Relaxed structures from a DFT study of these cases:
- octylphosphonic acid adsorbed on bare Ru(0001)
- the reaction OctPO3H2 → C8H18O3P* + H* (by O-H scission; OctPO3H2 = octylphosphonic acid) on bare Ru(0001)
- the reaction OctPO3H2 → C8H18O3P* + H* (by C-H scission; OctPO3H2 = octylphosphonic acid) on bare Ru(0001)

They can include metastable forms and reference structures, such as a clean host or a free molecule. Learned potentials proposed many of the starting structures, and made any amorphous part.

A slab (C8H19O3PRu100), relaxed in r2SCAN+rVV10 with the first 50 atoms held:
131
Lattice="13.485 0 0 -6.7425 11.6784 0 0 0 30" pbc="T T F"
Ru 0 1.557 6
Ru 2.697 1.557 6
Ru 5.394 1.557 6
Ru 8.091 1.557 6
Ru 10.788 1.557 6
Ru -1.348 3.893 6
Ru 1.348 3.893 6
Ru 4.045 3.893 6
Ru 6.742 3.893 6
Ru 9.44 3.893 6
Ru -2.697 6.228 6
Ru 0 6.228 6
Ru 2.697 6.228 6
Ru 5.394 6.228 6
Ru 8.091 6.228 6
Ru -4.045 8.564 6
Ru -1.348 8.564 6
Ru 1.348 8.564 6
Ru 4.045 8.564 6
Ru 6.742 8.564 6
Ru -5.394 10.9 6
Ru -2.697 10.9 6
Ru 0 10.9 6
Ru 2.697 10.9 6
Ru 5.394 10.9 6
Ru 1.348 0.779 8.126
Ru 4.045 0.779 8.126
Ru 6.742 0.779 8.126
Ru 9.44 0.779 8.126
Ru 12.136 0.779 8.126
Ru 0 3.114 8.126
Ru 2.697 3.114 8.126
Ru 5.394 3.114 8.126
Ru 8.091 3.114 8.126
Ru 10.788 3.114 8.126
Ru -1.348 5.45 8.126
Ru 1.348 5.45 8.126
Ru 4.045 5.45 8.126
Ru 6.742 5.45 8.126
Ru 9.44 5.45 8.126
Ru -2.697 7.786 8.126
Ru 0 7.786 8.126
Ru 2.697 7.786 8.126
Ru 5.394 7.786 8.126
Ru 8.091 7.786 8.126
Ru -4.045 10.121 8.126
Ru -1.348 10.121 8.126
Ru 1.348 10.121 8.126
Ru 4.045 10.121 8.126
Ru 6.742 10.121 8.126
Ru 2.699 1.556 10.248
Ru -1.35 3.895 10.246
Ru 4.047 3.895 10.249
Ru 5.392 6.228 10.25
Ru -5.394 10.899 10.247
Ru 2.695 10.899 10.248
Ru -0.002 1.556 10.256
Ru 5.394 1.559 10.25
Ru 8.09 1.556 10.259
Ru 10.791 1.557 10.255
Ru 1.347 3.895 10.253
Ru 6.741 3.894 10.251
Ru 9.441 3.894 10.256
Ru -2.699 6.233 10.253
Ru -0.001 6.231 10.255
Ru 2.697 6.227 10.25
Ru 8.089 6.227 10.251
Ru -4.044 8.564 10.253
Ru -1.348 8.563 10.255
Ru 1.345 8.563 10.253
Ru 4.044 8.565 10.258
Ru 6.743 8.564 10.251
Ru -2.694 10.899 10.255
Ru -0.001 10.9 10.254
Ru 5.394 10.904 10.256
Ru 1.376 0.782 12.291
Ru 4.038 0.789 12.303
Ru 6.746 0.786 12.303
Ru 9.408 0.785 12.295
Ru 12.136 0.776 12.347
Ru 0.02 3.134 12.288
Ru 2.699 3.113 12.3
Ru 5.391 3.115 12.304
Ru 8.088 3.118 12.303
Ru 10.767 3.136 12.295
Ru -1.357 5.448 12.305
Ru 1.351 5.444 12.304
Ru 4.042 5.45 12.304
Ru 9.433 5.449 12.303
Ru 6.741 5.451 12.304
Ru -2.71 7.786 12.305
Ru 0.01 7.777 12.31
Ru 2.697 7.788 12.306
Ru 5.394 7.785 12.302
Ru 8.087 7.788 12.305
Ru -4.061 10.128 12.309
Ru -1.343 10.125 12.315
Ru 1.361 10.124 12.302
Ru 4.037 10.092 12.294
Ru 6.754 10.096 12.296
O 11.946 0.744 14.481
H -1.088 9.987 14.53
H -5.85 11.212 14.559
H -1.854 5.767 14.819
H -0.165 7.54 14.842
H -2.641 8.134 14.856
H -1.475 3.427 14.995
H -3.529 10.545 15.042
H 0.894 2.537 15.076
H 0.497 4.987 15.137
H 4.32 0.164 15.493
C -1.548 9.848 15.54
O -6.144 11.39 15.492
P 12.937 0.784 15.607
C -0.812 7.4 15.731
C -1.96 8.396 15.691
C -2.706 10.81 15.717
C -1.313 5.967 15.766
C 0.175 2.386 15.895
C -0.865 3.507 15.906
C -0.245 4.9 15.945
H -0.731 10.091 16.229
H -2.073 5.864 16.551
H -0.169 7.606 16.596
H -2.57 8.284 16.597
H -1.551 3.375 16.749
H -3.097 10.77 16.737
H 0.753 2.338 16.823
H 0.297 5.052 16.885
H 4.869 11.386 16.914
O 12.229 0.448 16.98

A slab (C8H19O3PRu100), relaxed in r2SCAN+rVV10 with the first 50 atoms held:
131
Lattice="13.485 0 0 -6.7425 11.6784 0 0 0 30" pbc="T T F"
Ru 0 1.557 6
Ru 2.697 1.557 6
Ru 5.394 1.557 6
Ru 8.091 1.557 6
Ru 10.788 1.557 6
Ru -1.348 3.893 6
Ru 1.348 3.893 6
Ru 4.045 3.893 6
Ru 6.742 3.893 6
Ru 9.44 3.893 6
Ru -2.697 6.228 6
Ru 0 6.228 6
Ru 2.697 6.228 6
Ru 5.394 6.228 6
Ru 8.091 6.228 6
Ru -4.045 8.564 6
Ru -1.348 8.564 6
Ru 1.348 8.564 6
Ru 4.045 8.564 6
Ru 6.742 8.564 6
Ru -5.394 10.9 6
Ru -2.697 10.9 6
Ru 0 10.9 6
Ru 2.697 10.9 6
Ru 5.394 10.9 6
Ru 1.348 0.779 8.126
Ru 4.045 0.779 8.126
Ru 6.742 0.779 8.126
Ru 9.44 0.779 8.126
Ru 12.136 0.779 8.126
Ru 0 3.114 8.126
Ru 2.697 3.114 8.126
Ru 5.394 3.114 8.126
Ru 8.091 3.114 8.126
Ru 10.788 3.114 8.126
Ru -1.348 5.45 8.126
Ru 1.348 5.45 8.126
Ru 4.045 5.45 8.126
Ru 6.742 5.45 8.126
Ru 9.44 5.45 8.126
Ru -2.697 7.786 8.126
Ru 0 7.786 8.126
Ru 2.697 7.786 8.126
Ru 5.394 7.786 8.126
Ru 8.091 7.786 8.126
Ru -4.045 10.121 8.126
Ru -1.348 10.121 8.126
Ru 1.348 10.121 8.126
Ru 4.045 10.121 8.126
Ru 6.742 10.121 8.126
Ru -1.349 3.894 10.248
Ru 6.742 3.894 10.25
Ru 5.394 6.226 10.248
Ru 8.089 6.229 10.25
Ru 4.042 8.563 10.248
Ru -5.392 10.9 10.246
Ru 2.696 10.9 10.248
Ru -0.003 1.555 10.256
Ru 2.696 1.555 10.256
Ru 5.393 1.559 10.251
Ru 8.089 1.557 10.251
Ru 10.79 1.555 10.256
Ru 1.347 3.895 10.259
Ru 4.047 3.894 10.251
Ru 9.441 3.894 10.257
Ru -2.697 6.232 10.253
Ru -0.001 6.229 10.254
Ru 2.697 6.228 10.25
Ru -4.043 8.564 10.256
Ru -1.35 8.564 10.255
Ru 1.346 8.562 10.255
Ru 6.744 8.565 10.253
Ru -2.693 10.9 10.254
Ru -0.001 10.899 10.254
Ru 5.394 10.902 10.255
Ru 1.376 0.787 12.294
Ru 4.046 0.787 12.302
Ru 6.745 0.783 12.305
Ru 9.409 0.782 12.295
Ru 12.132 0.78 12.348
Ru 0.02 3.137 12.295
Ru 2.7 3.115 12.302
Ru 5.394 3.114 12.304
Ru 8.088 3.114 12.301
Ru 10.764 3.137 12.294
Ru -1.352 5.439 12.302
Ru 1.351 5.444 12.303
Ru 9.439 5.449 12.305
Ru 4.045 5.452 12.305
Ru 6.741 5.453 12.304
Ru -2.711 7.779 12.308
Ru -0.001 7.777 12.314
Ru 2.708 7.786 12.303
Ru 5.39 7.785 12.3
Ru 8.083 7.786 12.304
Ru -4.046 10.128 12.307
Ru -1.344 10.131 12.307
Ru 1.362 10.13 12.31
Ru 4.034 10.095 12.291
Ru 6.747 10.094 12.289
O 12.189 0.966 14.482
H -0.254 7.651 14.56
H 3.173 11.153 14.551
H -1.132 9.918 14.794
H -3.576 10.384 14.774
H -2.85 8.044 14.867
H 1.402 9.553 14.977
H -5.783 11.222 14.966
H 5.743 9.632 15.096
H 8.074 8.738 15.159
H 2.022 7.984 15.49
C -0.149 8.165 15.546
O 3.466 11.331 15.485
P 11.713 0.095 15.607
C -2.649 8.707 15.731
C 1.25 8.732 15.689
C -1.224 9.229 15.66
C -3.657 9.843 15.739
C -5.109 9.444 15.947
C 5.985 10.339 15.903
C -6.009 10.674 15.892
H -0.321 7.365 16.276
H -1.024 9.858 16.537
H -3.367 10.582 16.497
H -2.772 8.076 16.62
H 1.41 9.141 16.69
H -5.769 11.353 16.716
H 5.661 9.88 16.841
H 11.438 1.781 16.912
H 8.253 8.92 16.902
O 11.775 0.879 16.979

A slab (C8H19O3PRu100), relaxed in r2SCAN+rVV10 with the first 50 atoms held:
131
Lattice="13.485 0 0 -6.7425 11.6784 0 0 0 30" pbc="T T F"
Ru 0 1.557 6
Ru 2.697 1.557 6
Ru 5.394 1.557 6
Ru 8.091 1.557 6
Ru 10.788 1.557 6
Ru -1.348 3.893 6
Ru 1.348 3.893 6
Ru 4.045 3.893 6
Ru 6.742 3.893 6
Ru 9.44 3.893 6
Ru -2.697 6.228 6
Ru 0 6.228 6
Ru 2.697 6.228 6
Ru 5.394 6.228 6
Ru 8.091 6.228 6
Ru -4.045 8.564 6
Ru -1.348 8.564 6
Ru 1.348 8.564 6
Ru 4.045 8.564 6
Ru 6.742 8.564 6
Ru -5.394 10.9 6
Ru -2.697 10.9 6
Ru 0 10.9 6
Ru 2.697 10.9 6
Ru 5.394 10.9 6
Ru 1.348 0.779 8.126
Ru 4.045 0.779 8.126
Ru 6.742 0.779 8.126
Ru 9.44 0.779 8.126
Ru 12.136 0.779 8.126
Ru 0 3.114 8.126
Ru 2.697 3.114 8.126
Ru 5.394 3.114 8.126
Ru 8.091 3.114 8.126
Ru 10.788 3.114 8.126
Ru -1.348 5.45 8.126
Ru 1.348 5.45 8.126
Ru 4.045 5.45 8.126
Ru 6.742 5.45 8.126
Ru 9.44 5.45 8.126
Ru -2.697 7.786 8.126
Ru 0 7.786 8.126
Ru 2.697 7.786 8.126
Ru 5.394 7.786 8.126
Ru 8.091 7.786 8.126
Ru -4.045 10.121 8.126
Ru -1.348 10.121 8.126
Ru 1.348 10.121 8.126
Ru 4.045 10.121 8.126
Ru 6.742 10.121 8.126
Ru 2.699 1.557 10.245
Ru 10.787 1.559 10.242
Ru 0 6.228 10.247
Ru 8.09 6.228 10.249
Ru -4.047 8.565 10.25
Ru 4.045 8.562 10.25
Ru 6.742 8.562 10.249
Ru 5.392 10.9 10.249
Ru 0.001 1.56 10.253
Ru 5.396 1.556 10.253
Ru 8.088 1.558 10.256
Ru -1.348 3.891 10.259
Ru 1.346 3.89 10.26
Ru 4.044 3.893 10.258
Ru 6.74 3.896 10.255
Ru 9.439 3.892 10.26
Ru -2.696 6.229 10.258
Ru 2.695 6.23 10.257
Ru 5.395 6.229 10.251
Ru -1.348 8.566 10.252
Ru 1.348 8.566 10.252
Ru -5.393 10.899 10.253
Ru -2.696 10.899 10.253
Ru 0.001 10.903 10.256
Ru 2.695 10.9 10.254
Ru 1.352 0.746 12.293
Ru 12.122 0.748 12.284
Ru 4.048 0.764 12.305
Ru 6.748 0.766 12.307
Ru 9.451 0.775 12.308
Ru 2.714 3.12 12.295
Ru 5.385 3.118 12.309
Ru 8.095 3.117 12.315
Ru 10.768 3.11 12.296
Ru -1.366 5.475 12.294
Ru 1.366 5.474 12.295
Ru 4.045 5.463 12.3
Ru 6.739 5.468 12.299
Ru 9.439 5.462 12.3
Ru -2.697 7.788 12.305
Ru -0.001 7.788 12.305
Ru 2.695 7.786 12.305
Ru 5.393 7.786 12.304
Ru 8.09 7.786 12.303
Ru -4.047 10.119 12.302
Ru -1.349 10.117 12.303
Ru 1.349 10.121 12.305
Ru 4.049 10.131 12.307
Ru 6.737 10.122 12.304
Ru -0.008 3.111 12.351
O -0.041 3.249 14.496
H 5.266 3.117 14.554
H 7.877 3.354 14.56
H 2.755 2.948 14.689
H 1.66 0.675 14.799
H 12.126 0.809 14.825
H 4.209 0.899 14.784
H 6.842 1.178 14.957
H 10.45 3.952 15.084
H 9.498 1.706 15.481
C 5.314 2.59 15.537
C 4.157 1.616 15.626
P 0.083 2.242 15.598
C 2.82 2.331 15.608
C 7.789 3.005 15.616
O 12.398 1.195 15.69
C 1.635 1.375 15.653
C 6.685 1.969 15.711
C 9.145 2.538 16.104
C 10.167 3.663 16.105
H 7.493 3.908 16.165
H 5.18 3.395 16.271
H 2.763 3.042 16.438
H 4.246 1.007 16.534
H 1.64 0.758 16.557
H 11.066 3.352 16.634
H 9.771 4.555 16.598
H 6.733 1.467 16.685
O 0.042 2.972 17.001
H -0.45 3.802 16.969
H 9.035 2.138 17.119

A slab (C8H19O3PRu100), relaxed in r2SCAN+rVV10 with the first 50 atoms held:
131
Lattice="13.485 0 0 -6.7425 11.6784 0 0 0 30" pbc="T T F"
Ru 0 1.557 6
Ru 2.697 1.557 6
Ru 5.394 1.557 6
Ru 8.091 1.557 6
Ru 10.788 1.557 6
Ru -1.348 3.893 6
Ru 1.348 3.893 6
Ru 4.045 3.893 6
Ru 6.742 3.893 6
Ru 9.44 3.893 6
Ru -2.697 6.228 6
Ru 0 6.228 6
Ru 2.697 6.228 6
Ru 5.394 6.228 6
Ru 8.091 6.228 6
Ru -4.045 8.564 6
Ru -1.348 8.564 6
Ru 1.348 8.564 6
Ru 4.045 8.564 6
Ru 6.742 8.564 6
Ru -5.394 10.9 6
Ru -2.697 10.9 6
Ru 0 10.9 6
Ru 2.697 10.9 6
Ru 5.394 10.9 6
Ru 1.348 0.779 8.126
Ru 4.045 0.779 8.126
Ru 6.742 0.779 8.126
Ru 9.44 0.779 8.126
Ru 12.136 0.779 8.126
Ru 0 3.114 8.126
Ru 2.697 3.114 8.126
Ru 5.394 3.114 8.126
Ru 8.091 3.114 8.126
Ru 10.788 3.114 8.126
Ru -1.348 5.45 8.126
Ru 1.348 5.45 8.126
Ru 4.045 5.45 8.126
Ru 6.742 5.45 8.126
Ru 9.44 5.45 8.126
Ru -2.697 7.786 8.126
Ru 0 7.786 8.126
Ru 2.697 7.786 8.126
Ru 5.394 7.786 8.126
Ru 8.091 7.786 8.126
Ru -4.045 10.121 8.126
Ru -1.348 10.121 8.126
Ru 1.348 10.121 8.126
Ru 4.045 10.121 8.126
Ru 6.742 10.121 8.126
Ru -1.353 3.895 10.237
Ru 4.049 3.894 10.249
Ru -5.395 10.897 10.243
Ru 2.697 10.9 10.248
Ru -0.004 1.559 10.255
Ru 2.697 1.556 10.258
Ru 5.394 1.557 10.255
Ru 8.091 1.555 10.258
Ru 10.789 1.557 10.262
Ru 1.348 3.894 10.25
Ru 6.741 3.891 10.253
Ru 9.439 3.893 10.254
Ru -2.699 6.232 10.252
Ru -0.001 6.231 10.252
Ru 2.699 6.229 10.25
Ru 5.393 6.227 10.251
Ru 8.09 6.228 10.251
Ru -4.044 8.565 10.255
Ru -1.349 8.565 10.254
Ru 1.347 8.564 10.254
Ru 4.043 8.564 10.257
Ru 6.744 8.565 10.259
Ru -2.696 10.9 10.254
Ru -0.002 10.9 10.253
Ru 5.393 10.903 10.253
Ru 1.37 0.795 12.288
Ru 4.043 0.779 12.306
Ru 6.746 0.772 12.306
Ru 9.419 0.778 12.301
Ru 12.15 0.776 12.342
Ru 0.014 3.145 12.284
Ru 2.688 3.123 12.303
Ru 5.392 3.118 12.304
Ru 8.089 3.119 12.305
Ru 10.781 3.14 12.296
Ru -1.35 5.447 12.305
Ru 1.344 5.445 12.305
Ru 4.045 5.449 12.305
Ru 9.442 5.447 12.304
Ru 6.742 5.45 12.303
Ru -2.698 7.784 12.306
Ru -0.001 7.787 12.304
Ru 2.695 7.786 12.306
Ru 5.393 7.78 12.302
Ru 8.093 7.783 12.306
Ru -4.048 10.116 12.308
Ru -1.349 10.119 12.307
Ru 1.347 10.116 12.305
Ru 4.035 10.091 12.294
Ru 6.747 10.088 12.292
O 12.361 0.495 14.454
H 0.393 2.705 14.726
H 9.658 0.735 14.805
H 3.248 1.087 14.82
H 7.287 0.21 14.997
H 10.689 3.006 15.049
H 5.541 1.929 15.142
H -4.073 10.291 15.148
H 8.066 2.595 15.162
H -1.732 11.102 15.244
H -5.405 11.387 15.445
P 12.345 1.438 15.622
O 0.043 2.477 15.62
C 3.303 0.582 15.8
C 9.627 1.249 15.785
C 10.777 2.254 15.848
C -4.416 11.095 15.813
C 7.175 0.785 15.933
C 4.74 0.143 16.033
C 5.744 1.29 16.015
C 8.248 1.864 15.966
H 9.781 0.463 16.531
H 3.007 1.341 16.533
H 7.361 0.065 16.74
H 10.802 2.796 16.797
H -4.513 10.66 16.813
H 5.609 1.925 16.899
H 8.201 2.421 16.909
H 13.315 0.082 16.983
O 12.537 0.656 16.982
H -1.924 11.273 16.98

A slab (C8H19O3PRu100), relaxed in r2SCAN+rVV10 with the first 50 atoms held:
131
Lattice="13.485 0 0 -6.7425 11.6784 0 0 0 30" pbc="T T F"
Ru 0 1.557 6
Ru 2.697 1.557 6
Ru 5.394 1.557 6
Ru 8.091 1.557 6
Ru 10.788 1.557 6
Ru -1.348 3.893 6
Ru 1.348 3.893 6
Ru 4.045 3.893 6
Ru 6.742 3.893 6
Ru 9.44 3.893 6
Ru -2.697 6.228 6
Ru 0 6.228 6
Ru 2.697 6.228 6
Ru 5.394 6.228 6
Ru 8.091 6.228 6
Ru -4.045 8.564 6
Ru -1.348 8.564 6
Ru 1.348 8.564 6
Ru 4.045 8.564 6
Ru 6.742 8.564 6
Ru -5.394 10.9 6
Ru -2.697 10.9 6
Ru 0 10.9 6
Ru 2.697 10.9 6
Ru 5.394 10.9 6
Ru 1.348 0.779 8.126
Ru 4.045 0.779 8.126
Ru 6.742 0.779 8.126
Ru 9.44 0.779 8.126
Ru 12.136 0.779 8.126
Ru 0 3.114 8.126
Ru 2.697 3.114 8.126
Ru 5.394 3.114 8.126
Ru 8.091 3.114 8.126
Ru 10.788 3.114 8.126
Ru -1.348 5.45 8.126
Ru 1.348 5.45 8.126
Ru 4.045 5.45 8.126
Ru 6.742 5.45 8.126
Ru 9.44 5.45 8.126
Ru -2.697 7.786 8.126
Ru 0 7.786 8.126
Ru 2.697 7.786 8.126
Ru 5.394 7.786 8.126
Ru 8.091 7.786 8.126
Ru -4.045 10.121 8.126
Ru -1.348 10.121 8.126
Ru 1.348 10.121 8.126
Ru 4.045 10.121 8.126
Ru 6.742 10.121 8.126
Ru 2.698 1.558 10.248
Ru 8.089 1.555 10.24
Ru -1.347 3.894 10.25
Ru 9.439 3.892 10.25
Ru -2.695 6.229 10.249
Ru 5.392 6.231 10.245
Ru -4.046 8.564 10.25
Ru -1.349 8.564 10.25
Ru -0.002 1.557 10.253
Ru 5.394 1.562 10.26
Ru 10.789 1.556 10.254
Ru 1.348 3.891 10.257
Ru 4.048 3.892 10.262
Ru 6.738 3.892 10.252
Ru -0.001 6.23 10.251
Ru 2.698 6.228 10.259
Ru 8.092 6.232 10.253
Ru 1.347 8.561 10.254
Ru 4.044 8.567 10.253
Ru 6.743 8.566 10.252
Ru -5.397 10.9 10.252
Ru -2.698 10.902 10.256
Ru 0.001 10.9 10.258
Ru 2.697 10.897 10.255
Ru 5.392 10.9 10.255
Ru 1.347 0.779 12.305
Ru 4.031 0.755 12.295
Ru 6.755 0.764 12.294
Ru 9.437 0.79 12.307
Ru 12.134 0.78 12.305
Ru 0 3.115 12.306
Ru 2.667 3.118 12.297
Ru 8.126 3.119 12.281
Ru 10.777 3.114 12.308
Ru 1.338 5.446 12.3
Ru 9.441 5.445 12.304
Ru -1.349 5.451 12.303
Ru 4.03 5.464 12.297
Ru 6.769 5.472 12.293
Ru -2.698 7.786 12.303
Ru -0.014 7.775 12.299
Ru 2.698 7.779 12.31
Ru 5.402 7.797 12.306
Ru 8.094 7.789 12.302
Ru -4.049 10.124 12.304
Ru -1.36 10.116 12.299
Ru 1.345 10.123 12.31
Ru 4.049 10.133 12.307
Ru 6.746 10.123 12.304
Ru 5.404 3.116 12.358
O 5.376 3.079 14.514
H 2.758 7.694 14.63
H 1.19 9.65 14.634
H 4.184 5.636 14.744
H 8.172 3.261 14.794
H 6.695 5.861 14.788
H 5.204 7.932 14.804
H 3.602 10.046 14.97
H -0.701 11.246 14.969
H 8.466 0.318 15.184
P 6.195 3.705 15.601
C 4.702 6.01 15.648
C 3.203 8.019 15.599
O 7.7 3.241 15.658
C 6.131 5.482 15.659
C 4.634 7.527 15.662
C 3.024 9.518 15.748
C 1.56 9.905 15.653
C 1.237 11.359 15.936
C -0.265 11.589 15.916
H 6.235 0.968 15.998
H 0.969 9.26 16.317
H 2.599 7.502 16.356
H 4.143 5.602 16.496
H 6.684 5.806 16.547
H 5.133 7.919 16.556
H 3.439 9.848 16.708
H -0.764 11.044 16.722
H 1.656 11.655 16.905
O 5.639 3.296 17.024
H 5.345 2.377 17.073

A slab (C8H19O3PRu100), relaxed in r2SCAN+rVV10 with the first 50 atoms held:
131
Lattice="13.485 0 0 -6.7425 11.6784 0 0 0 30" pbc="T T F"
Ru 0 1.557 6
Ru 2.697 1.557 6
Ru 5.394 1.557 6
Ru 8.091 1.557 6
Ru 10.788 1.557 6
Ru -1.348 3.893 6
Ru 1.348 3.893 6
Ru 4.045 3.893 6
Ru 6.742 3.893 6
Ru 9.44 3.893 6
Ru -2.697 6.228 6
Ru 0 6.228 6
Ru 2.697 6.228 6
Ru 5.394 6.228 6
Ru 8.091 6.228 6
Ru -4.045 8.564 6
Ru -1.348 8.564 6
Ru 1.348 8.564 6
Ru 4.045 8.564 6
Ru 6.742 8.564 6
Ru -5.394 10.9 6
Ru -2.697 10.9 6
Ru 0 10.9 6
Ru 2.697 10.9 6
Ru 5.394 10.9 6
Ru 1.348 0.779 8.126
Ru 4.045 0.779 8.126
Ru 6.742 0.779 8.126
Ru 9.44 0.779 8.126
Ru 12.136 0.779 8.126
Ru 0 3.114 8.126
Ru 2.697 3.114 8.126
Ru 5.394 3.114 8.126
Ru 8.091 3.114 8.126
Ru 10.788 3.114 8.126
Ru -1.348 5.45 8.126
Ru 1.348 5.45 8.126
Ru 4.045 5.45 8.126
Ru 6.742 5.45 8.126
Ru 9.44 5.45 8.126
Ru -2.697 7.786 8.126
Ru 0 7.786 8.126
Ru 2.697 7.786 8.126
Ru 5.394 7.786 8.126
Ru 8.091 7.786 8.126
Ru -4.045 10.121 8.126
Ru -1.348 10.121 8.126
Ru 1.348 10.121 8.126
Ru 4.045 10.121 8.126
Ru 6.742 10.121 8.126
Ru 4.045 3.895 10.249
Ru -2.698 6.226 10.249
Ru 8.092 6.229 10.25
Ru -1.346 8.562 10.249
Ru -5.396 10.9 10.245
Ru 0.001 10.9 10.247
Ru 0 1.555 10.256
Ru 2.699 1.555 10.255
Ru 5.39 1.555 10.257
Ru 8.091 1.557 10.251
Ru 10.788 1.56 10.251
Ru -1.351 3.893 10.251
Ru 1.349 3.894 10.259
Ru 6.741 3.894 10.258
Ru 9.44 3.894 10.25
Ru -0.001 6.228 10.25
Ru 2.697 6.228 10.254
Ru 5.393 6.232 10.253
Ru -4.048 8.564 10.253
Ru 1.35 8.563 10.256
Ru 4.047 8.565 10.256
Ru 6.739 8.564 10.255
Ru -2.697 10.903 10.255
Ru 2.698 10.898 10.252
Ru 5.389 10.899 10.253
Ru 1.318 0.784 12.295
Ru 4.045 0.779 12.349
Ru 6.77 0.781 12.297
Ru 9.435 0.78 12.305
Ru 12.134 0.782 12.303
Ru -0.005 3.115 12.303
Ru 2.676 3.139 12.295
Ru 5.415 3.136 12.295
Ru 8.091 3.114 12.302
Ru 10.786 3.115 12.304
Ru 1.343 5.442 12.303
Ru 4.049 5.436 12.302
Ru 6.741 5.449 12.305
Ru -1.35 5.452 12.305
Ru 9.438 5.453 12.304
Ru -2.696 7.783 12.3
Ru -0.013 7.787 12.304
Ru 2.695 7.78 12.317
Ru 5.407 7.784 12.311
Ru 8.096 7.786 12.305
Ru -4.053 10.093 12.288
Ru -1.337 10.095 12.291
Ru 1.336 10.133 12.308
Ru 4.04 10.135 12.303
Ru 6.74 10.13 12.302
O 3.951 0.943 14.484
H 2.928 7.606 14.489
H -0.544 11.109 14.546
H 5.477 8.093 14.805
H -3.198 9.628 15.033
H 3.677 9.882 14.968
H 6.099 10.462 14.961
H -5.138 11.265 15.048
H 7.966 8.787 15.098
H 1.154 9.343 15.116
H 0.65 7.686 15.456
C 2.8 8.006 15.526
O -0.856 11.24 15.481
P 4.393 0.044 15.601
C 1.369 8.462 15.731
C 5.268 8.65 15.741
C 3.819 9.11 15.747
C 6.235 9.818 15.848
C 7.702 9.432 15.95
C -3.398 10.309 15.874
C -4.884 10.664 15.933
H 3.028 7.139 16.158
H 5.438 7.931 16.551
H 3.603 9.615 16.697
H 5.957 10.444 16.706
H 1.194 8.741 16.773
H -3.052 9.802 16.78
H -5.086 11.294 16.804
H 4.706 1.701 16.934
H 7.883 8.841 16.855
O 4.342 0.809 16.984

A slab (C8H19O3PRu100), relaxed in r2SCAN+rVV10 with the first 50 atoms held:
131
Lattice="13.485 0 0 -6.7425 11.6784 0 0 0 30" pbc="T T F"
Ru 0 1.557 6
Ru 2.697 1.557 6
Ru 5.394 1.557 6
Ru 8.091 1.557 6
Ru 10.788 1.557 6
Ru -1.348 3.893 6
Ru 1.348 3.893 6
Ru 4.045 3.893 6
Ru 6.742 3.893 6
Ru 9.44 3.893 6
Ru -2.697 6.228 6
Ru 0 6.228 6
Ru 2.697 6.228 6
Ru 5.394 6.228 6
Ru 8.091 6.228 6
Ru -4.045 8.564 6
Ru -1.348 8.564 6
Ru 1.348 8.564 6
Ru 4.045 8.564 6
Ru 6.742 8.564 6
Ru -5.394 10.9 6
Ru -2.697 10.9 6
Ru 0 10.9 6
Ru 2.697 10.9 6
Ru 5.394 10.9 6
Ru 1.348 0.779 8.126
Ru 4.045 0.779 8.126
Ru 6.742 0.779 8.126
Ru 9.44 0.779 8.126
Ru 12.136 0.779 8.126
Ru 0 3.114 8.126
Ru 2.697 3.114 8.126
Ru 5.394 3.114 8.126
Ru 8.091 3.114 8.126
Ru 10.788 3.114 8.126
Ru -1.348 5.45 8.126
Ru 1.348 5.45 8.126
Ru 4.045 5.45 8.126
Ru 6.742 5.45 8.126
Ru 9.44 5.45 8.126
Ru -2.697 7.786 8.126
Ru 0 7.786 8.126
Ru 2.697 7.786 8.126
Ru 5.394 7.786 8.126
Ru 8.091 7.786 8.126
Ru -4.045 10.121 8.126
Ru -1.348 10.121 8.126
Ru 1.348 10.121 8.126
Ru 4.045 10.121 8.126
Ru 6.742 10.121 8.126
Ru 5.392 1.556 10.249
Ru 10.776 1.558 10.242
Ru 0.005 6.235 10.245
Ru 8.087 6.232 10.247
Ru -1.342 8.562 10.248
Ru -5.39 10.901 10.227
Ru -2.696 10.901 10.249
Ru -0.001 1.56 10.258
Ru 2.698 1.563 10.259
Ru 8.087 1.552 10.255
Ru -1.351 3.891 10.254
Ru 1.346 3.894 10.256
Ru 4.045 3.895 10.254
Ru 6.738 3.896 10.252
Ru 9.439 3.896 10.262
Ru -2.699 6.228 10.257
Ru 2.697 6.228 10.251
Ru 5.394 6.23 10.261
Ru -4.047 8.562 10.252
Ru 1.345 8.561 10.252
Ru 4.045 8.564 10.26
Ru 6.739 8.56 10.262
Ru 0 10.902 10.251
Ru 2.698 10.903 10.254
Ru 5.391 10.898 10.258
Ru 1.356 0.757 12.315
Ru 4.068 0.786 12.298
Ru 6.726 0.759 12.299
Ru 9.406 0.768 12.296
Ru 12.098 0.8 12.31
Ru 0.026 3.143 12.295
Ru 2.699 3.123 12.303
Ru 5.369 3.112 12.295
Ru 8.07 3.11 12.309
Ru 10.776 3.127 12.306
Ru 1.348 5.446 12.306
Ru -1.331 5.456 12.32
Ru 4.037 5.451 12.304
Ru 6.734 5.458 12.312
Ru 9.434 5.473 12.322
Ru -2.692 7.796 12.301
Ru -0.001 7.788 12.304
Ru 2.696 7.788 12.306
Ru 5.387 7.783 12.309
Ru 8.106 7.774 12.3
Ru -4.012 10.099 12.282
Ru -1.344 10.118 12.3
Ru 1.351 10.121 12.303
Ru 4.018 10.095 12.295
Ru 6.784 10.135 12.308
H -2.694 4.684 13.388
O -5.928 11.245 14.114
O 12.137 0.865 14.444
H 7.797 2.996 14.367
H 6.797 5.24 14.744
H 5.89 7.585 15.031
H 9.081 1.023 15.137
H 10.17 2.415 15.141
H 5.08 9.802 15.098
P 6.445 11.674 15.104
H 9.203 4.754 15.395
H 8.317 7.036 15.436
H 7.689 9.26 15.438
C 8.088 2.931 15.451
C 9.27 1.998 15.604
C 7.16 5.281 15.794
C 5.784 10.189 15.847
H 7.187 2.51 15.913
C 8.346 4.341 15.943
H 0.794 1.597 16.049
C 6.367 7.704 16.019
C 7.521 6.718 16.126
C 6.864 9.138 16.147
O 0.38 0.765 16.316
H 6.314 4.935 16.401
H 9.495 1.822 16.66
H 5.195 10.463 16.726
H 5.592 7.484 16.762
H 8.65 4.303 16.998
H 7.956 6.765 17.132
H 7.286 9.312 17.141
